Relaxed structures: Pm-3m FeRh(110) on Pm-3m HoRh(110)

4 cells of FeRh(110) on 3 of HoRh(110), with [001] along [1-11]; the film is strained by −2.1% and −2.1% in the plane and +2.3% along its normal. The learned potential PET-MAD placed the film on the substrate, for up to three pairs of terminations. DFT then relaxed up to 6 Å on each side of the interface, with the rest of the substrate held and the rest of the film rigid, and the same atoms of each slab alone.

The interface (24 Fe, 15 Ho and 39 Rh atoms), relaxed in r2SCAN+rVV10:
78
Lattice="3.3742 4.7719 0 -6.7485 4.7719 0 0 0 38.4" pbc="T T F"
Ho -6.747 4.771 7.69
Ho -3.373 4.771 7.69
Ho 0.002 4.771 7.69
Rh -1.685 2.378 7.957
Rh -5.059 7.15 7.957
Rh -1.685 7.15 7.957
Rh -5.061 4.769 10.095
Rh -1.687 4.769 10.095
Rh 1.688 4.769 10.095
Ho -3.372 2.384 10.18
Ho 0.003 2.384 10.18
Ho -3.372 7.155 10.18
Ho 0 0 12.595
Rh -1.687 2.386 12.595
Rh 1.687 2.386 12.595
Ho -3.374 4.772 12.595
Ho 0 4.772 12.595
Rh -1.687 7.158 12.595
Rh -5.051 4.775 14.949
Ho -3.375 7.166 14.947
Ho -3.359 2.394 14.996
Ho -0.016 2.375 14.985
Rh -1.685 4.79 14.954
Rh 1.657 4.757 14.956
Rh 1.561 2.414 17.346
Ho -3.372 4.867 17.319
Ho -3.384 9.466 17.295
Rh -1.68 2.315 17.378
Ho -0.06 4.768 17.377
Rh -1.609 7.214 17.394
Fe 1.386 3.589 19.65
Fe -0.312 1.372 19.66
Fe -3.751 3.542 19.713
Fe -1.992 6.066 19.671
Rh -1.221 3.684 19.808
Rh -4.517 5.967 19.804
Rh 0.57 6.012 19.826
Rh -2.896 8.43 19.832
Fe -2.01 2.45 21.901
Rh 0.514 2.454 21.892
Fe -5.39 4.831 21.877
Rh -2.856 4.836 21.909
Fe -0.323 4.836 21.888
Rh 2.205 4.835 21.887
Fe -3.709 7.211 21.881
Rh -1.164 7.214 21.921
Fe -0.326 1.252 24.026
Fe -3.7 3.644 24.035
Rh -1.167 3.64 24.04
Fe 1.364 3.643 24.028
Rh -4.547 6.028 24.036
Fe -2.017 6.025 24.035
Rh 0.52 6.025 24.041
Rh -2.859 8.412 24.035
Fe -2.018 2.451 26.173
Rh 0.512 2.451 26.173
Fe -5.393 4.837 26.173
Rh -2.862 4.837 26.173
Fe -0.331 4.837 26.173
Rh 2.199 4.837 26.173
Fe -3.706 7.223 26.173
Rh -1.175 7.223 26.173
Fe -0.331 1.258 28.332
Fe -3.705 3.644 28.332
Rh -1.175 3.644 28.332
Fe 1.356 3.644 28.332
Rh -4.549 6.03 28.332
Fe -2.018 6.03 28.332
Rh 0.512 6.03 28.332
Rh -2.862 8.416 28.332
Fe -2.018 2.451 30.491
Rh 0.512 2.451 30.491
Fe -5.393 4.837 30.491
Rh -2.862 4.837 30.491
Fe -0.331 4.837 30.491
Rh 2.199 4.837 30.491
Fe -3.706 7.223 30.491
Rh -1.175 7.223 30.491

The strained slab of Pm-3m FeRh(110) alone (24 Fe and 24 Rh atoms), relaxed in r2SCAN+rVV10:
48
Lattice="3.3742 4.7719 0 -6.7485 4.7719 0 0 0 24" pbc="T T F"
Fe -0.378 1.265 6.573
Fe -3.752 3.651 6.573
Fe 1.309 3.651 6.573
Fe -2.065 6.037 6.573
Rh -1.222 3.651 6.779
Rh -4.596 6.037 6.779
Rh 0.466 6.037 6.779
Rh -2.909 8.423 6.779
Fe -2.066 2.459 8.786
Rh 0.465 2.458 8.798
Fe -5.44 4.845 8.786
Rh -2.909 4.844 8.798
Fe -0.379 4.845 8.786
Rh 2.152 4.844 8.798
Fe -3.753 7.23 8.786
Rh -1.222 7.23 8.798
Fe -0.38 1.266 10.94
Fe -3.755 3.652 10.94
Rh -1.224 3.653 10.942
Fe 1.307 3.652 10.94
Rh -4.598 6.039 10.942
Fe -2.067 6.038 10.94
Rh 0.463 6.039 10.942
Rh -2.911 8.425 10.942
Fe -2.07 2.461 13.079
Rh 0.461 2.461 13.079
Fe -5.444 4.847 13.079
Rh -2.913 4.847 13.079
Fe -0.383 4.847 13.079
Rh 2.148 4.847 13.079
Fe -3.757 7.233 13.079
Rh -1.226 7.233 13.079
Fe -0.383 1.268 15.238
Fe -3.757 3.654 15.238
Rh -1.226 3.654 15.238
Fe 1.304 3.654 15.238
Rh -4.601 6.04 15.238
Fe -2.07 6.04 15.238
Rh 0.461 6.04 15.238
Rh -2.913 8.426 15.238
Fe -2.07 2.461 17.397
Rh 0.461 2.461 17.397
Fe -5.444 4.847 17.397
Rh -2.913 4.847 17.397
Fe -0.383 4.847 17.397
Rh 2.148 4.847 17.397
Fe -3.757 7.233 17.397
Rh -1.226 7.233 17.397
